Relaxed structures from a DFT study of the aqueous equilibrium [Sb(OH)3] + NO3⁻ + H⁺ ⇌ [Sb(NO3)(OH)2(H2O)]; ligand, in any protonation state: nitrate

They can include metastable forms and fragments. Learned potentials proposed many of the starting structures.

A dissolved species (4 H, 1 N, 6 O and 1 Sb atoms, singlet), relaxed in B3LYP-D4 in a continuum of water:
12
pbc="F F F"
Sb 0.295 -0.369 -0.56
O 2.164 0.916 1.452
N 1.679 1.948 0.969
O 0.767 1.834 0.062
O 2.022 3.077 1.313
O -0.866 -2.325 -1.371
O -0.82 -0.493 1.099
O -1.201 0.489 -1.562
H -0.428 -3.152 -1.102
H -0.302 -0.826 1.852
H -1.532 1.291 -1.123
H -1.776 -2.39 -1.031

A dissolved species (6 H, 1 N, 7 O and 1 Sb atoms, singlet), relaxed in B3LYP-D4 in a continuum of water:
15
pbc="F F F"
Sb 0.105 -0.094 0.733
O -1.485 -1.31 -1.333
N -2.301 -0.373 -1.525
O -2.081 0.743 -0.993
O -3.311 -0.551 -2.229
O 0.973 -2.322 0.367
O -0.254 2.266 1.147
O 1.846 0.208 1.713
O 1.024 0.442 -0.955
H -1.015 2.59 0.633
H 0.424 -2.8 -0.279
H 1.948 0.692 -0.78
H 1.758 0.011 2.661
H 1.868 -2.308 -0.016
H 0.501 2.807 0.856

A dissolved species (4 H, 1 N, 6 O and 1 Sb atoms, singlet), relaxed in B3LYP-D4 in a continuum of water:
12
pbc="F F F"
Sb 1.069 -0.266 0.362
O -0.679 -0.619 1.93
N -1.944 -0.502 1.727
O -2.681 -0.38 2.705
O -2.381 -0.523 0.567
O 2.426 0.032 -1.553
O -0.104 -1.062 -1.04
O 0.393 1.605 0.172
H -1.03 -1.007 -0.727
H 1.984 0.518 -2.272
H -0.293 1.676 -0.515
H 3.241 0.529 -1.357

A dissolved species (2 H, 1 N, 5 O and 1 Sb atoms, singlet), relaxed in B3LYP-D4 in a continuum of water:
9
pbc="F F F"
Sb 1.331 0.074 -0.241
O -0.503 -2.275 -0.165
N -1.092 -1.512 0.601
O -0.582 -0.319 0.797
O -2.123 -1.785 1.193
O 0.412 0.495 -1.944
O 1.118 1.943 0.408
H 1.605 2.102 1.236
H -0.166 1.277 -1.884

A dissolved species (4 H, 1 N, 6 O and 1 Sb atoms, singlet), relaxed in B3LYP-D4 in a continuum of water:
12
pbc="F F F"
Sb 0.042 -0.871 0.738
O 0.131 1.05 -0.379
N -0.328 2.088 0.269
O -0.757 1.916 1.412
O -0.301 3.168 -0.301
O 1.761 -0.342 1.653
O 1.11 -1.66 -0.743
O -1.797 -1.031 -1.218
H 1.595 -0.003 2.549
H 2.064 -1.506 -0.623
H -1.394 -0.866 -2.085
H -2.125 -1.943 -1.27

A dissolved species (4 H, 1 N, 6 O and 1 Sb atoms, singlet), relaxed in B3LYP-D4 in a continuum of water:
12
pbc="F F F"
Sb -0.811 -1.462 0.063
O -0.555 0.811 1.738
N -0.146 1.959 1.445
O 0.105 2.786 2.33
O 0.007 2.275 0.229
O 1.15 -1.522 0.412
O -0.599 0.266 -1.29
O -0.593 -2.685 -1.493
H 0.077 0.136 -1.982
H 0.309 -2.699 -1.861
H 1.397 -0.961 1.168
H -0.343 1.096 -0.759

A dissolved species (6 H, 1 N, 7 O and 1 Sb atoms, singlet), relaxed in B3LYP-D4 in a continuum of water:
15
pbc="F F F"
Sb -0.903 0.077 0.46
O -0.668 -1.365 -1.428
N 0.096 -1.265 -2.454
O -0.072 -2.053 -3.385
O 0.978 -0.391 -2.481
O 0.843 0.926 -0.008
O -1.971 1.326 -0.707
O -0.82 1.813 2.107
O 0.968 -1.891 1.35
H 1.842 -1.469 1.334
H -1.406 1.937 -1.211
H -0.032 2.378 2.011
H 0.81 -2.08 2.289
H 1.115 0.595 -0.89
H -0.781 1.461 3.013

A dissolved species with 12 outer waters (28 H, 1 N, 18 O and 1 Sb atoms, singlet), relaxed in B3LYP-D4 in a continuum of water:
48
pbc="F F F"
Sb 1.157 -1.04 -1.935
O 3.617 -0.243 -0.308
N 3.546 0.791 -1.002
O 2.633 0.866 -1.893
O 4.317 1.737 -0.853
O -0.694 -2.421 -1.949
O 0.346 -0.227 -0.278
O 0.202 0.229 -3.141
H -0.495 -3.128 -1.26
H 0.381 -0.853 0.501
H -0.784 0.178 -3.136
H -1.46 -1.909 -1.574
O -2.025 -1.618 3.173
H -2.751 -1.303 2.577
H -2.354 -2.444 3.558
O -2.361 -0.639 -0.757
H -2.575 -0.139 -1.582
H -1.476 -0.303 -0.483
O 0.234 2.917 -2.381
H 0.31 1.983 -2.687
H 0.351 2.846 -1.407
O 2.335 -1.68 3.512
H 2.903 -0.945 3.156
H 2.925 -2.446 3.574
O -2.405 3.267 -2.883
H -1.427 3.232 -2.701
H -2.497 3.806 -3.683
O 0.022 -4.052 0.004
H -0.638 -4.678 0.339
H 0.128 -3.369 0.717
O 0.282 -1.99 1.75
H 1.033 -1.916 2.393
H -0.547 -1.86 2.277
O 3.835 0.337 2.479
H 3.316 1.179 2.468
H 3.912 0.1 1.535
O 0.498 2.356 0.37
H 0.441 1.382 0.163
H -0.353 2.578 0.776
O -3.947 -0.734 1.439
H -3.426 -0.634 0.602
H -4.259 0.158 1.654
O 2.418 2.692 2.315
H 1.712 2.582 1.63
H 1.944 2.917 3.13
O -2.561 0.581 -3.169
H -2.611 1.573 -3.155
H -3.154 0.282 -3.874

A dissolved species with 12 outer waters (30 H, 1 N, 19 O and 1 Sb atoms, singlet), relaxed in B3LYP-D4 in a continuum of water:
51
pbc="F F F"
Sb 0.743 0.219 -0.287
O 1.791 -1.252 -2.041
N 2.781 -0.999 -2.81
O 2.941 -1.685 -3.821
O 3.563 -0.074 -2.517
O 2.516 1.2 -0.263
O 0.024 1.212 -1.882
O 0.129 1.873 1.042
O 2.065 -1.627 2.424
H 2.526 -0.757 2.407
H -0.069 2.176 -1.725
H -0.04 2.708 0.515
H 1.11 -1.435 2.559
H 3.08 0.827 -0.978
H -0.742 1.599 1.499
O -1.44 -0.355 -3.589
H -0.895 0.263 -3.044
H -2.315 0.087 -3.643
O 1.941 -3.203 0.171
H 2.077 -2.585 0.932
H 2.054 -2.654 -0.625
O -0.037 3.826 -0.732
H 0.929 4.058 -0.741
H -0.531 4.659 -0.707
O -0.834 -3.178 0.548
H 0.127 -3.235 0.334
H -1.25 -2.716 -0.214
O -2.041 0.905 2.06
H -2.507 0.769 1.203
H -1.65 0.021 2.289
O 3.512 0.75 2.25
H 3.186 1.463 2.818
H 3.214 0.992 1.339
O -3.997 0.826 -3.273
H -4.104 1.744 -3.565
H -3.814 0.887 -2.311
O -2.234 -1.841 -1.444
H -1.888 -1.434 -2.281
H -2.985 -2.39 -1.716
O -2.973 0.688 -0.589
H -2.756 -0.253 -0.798
H -2.198 1.175 -0.916
O 2.652 3.895 -0.682
H 2.646 2.923 -0.491
H 3.045 4.305 0.104
O -0.731 -1.413 2.628
H -0.837 -2.067 1.888
H -1.029 -1.877 3.444
O -1.532 -2.621 4.998
H -2.35 -3.136 4.913
H -0.876 -3.26 5.316
